Relaxed crystal structures

Ag2Ga2TeSe3 (C2), relaxed in r2SCAN:
{"group": "C2", "cell": {"a": 12.724, "b": 6.047, "c": 6.164, "beta": 117.65}, "sites": [["Ag", "4c", 0.1327, 0, 0.8738], ["Ga", "4c", 0.1282, 0.4761, 0.3874], ["Te", "2a", 0, 0.7141, 0], ["Se", "2b", 0, 0.2595, 0.5], ["Se", "4c", 0.2508, 0.232, 0.2859]]}

Mg2Ga2Se3S2 (P-3m1), relaxed in r2SCAN:
{"group": "P-3m1", "cell": {"a": 3.833, "c": 15.935}, "sites": [["Mg", "2d", "1/3", "2/3", 0.1009], ["Ga", "2d", "1/3", "2/3", 0.6809], ["Se", "1a", 0, 0, 0], ["Se", "2d", "1/3", "2/3", 0.3882], ["S", "2d", "1/3", "2/3", 0.8185]]}

AgGaSe2 (I-42d), relaxed in r2SCAN:
{"group": "I-42d", "cell": {"a": 6.013, "c": 11.008}, "sites": [["Ag", "4a", 0, 0, 0], ["Ga", "4b", 0, 0, 0.5], ["Se", "8d", 0.2821, 0.25, 0.125]]}

CdGa4Sb4S (R3m), relaxed in r2SCAN:
{"group": "R3m", "cell": {"a": 4.311, "c": 52.573}, "sites": [["Cd", "3a", 0, 0, 0], ["Ga", "3a", 0, 0, 0.1962], ["Ga", "3a", 0, 0, 0.3946], ["Ga", "3a", 0, 0, 0.5969], ["Ga", "3a", 0, 0, 0.7952], ["Sb", "3a", 0, 0, 0.1455], ["Sb", "3a", 0, 0, 0.5463], ["Sb", "3a", 0, 0, 0.7446], ["Sb", "3a", 0, 0, 0.9471], ["S", "3a", 0, 0, 0.3505]]}

CdGa4Sb4S (Cm), relaxed in r2SCAN:
{"group": "Cm", "cell": {"a": 14.201, "b": 4.317, "c": 10.51, "beta": 119.15}, "sites": [["Cd", "2a", 0.413, 0, 0.62], ["Ga", "2a", 0.0048, 0, -0.0099], ["Ga", "2a", 0.1925, 0, 0.7957], ["Ga", "2a", 0.6011, 0, 0.3926], ["Ga", "2a", 0.8081, 0, 0.197], ["S", "2a", 0.0159, 0, 0.771], ["Sb", "2a", 0.1962, 0, 0.548], ["Sb", "2a", 0.4036, 0, 0.3481], ["Sb", "2a", 0.6045, 0, 0.141], ["Sb", "2a", 0.8001, 0, 0.9395]]}
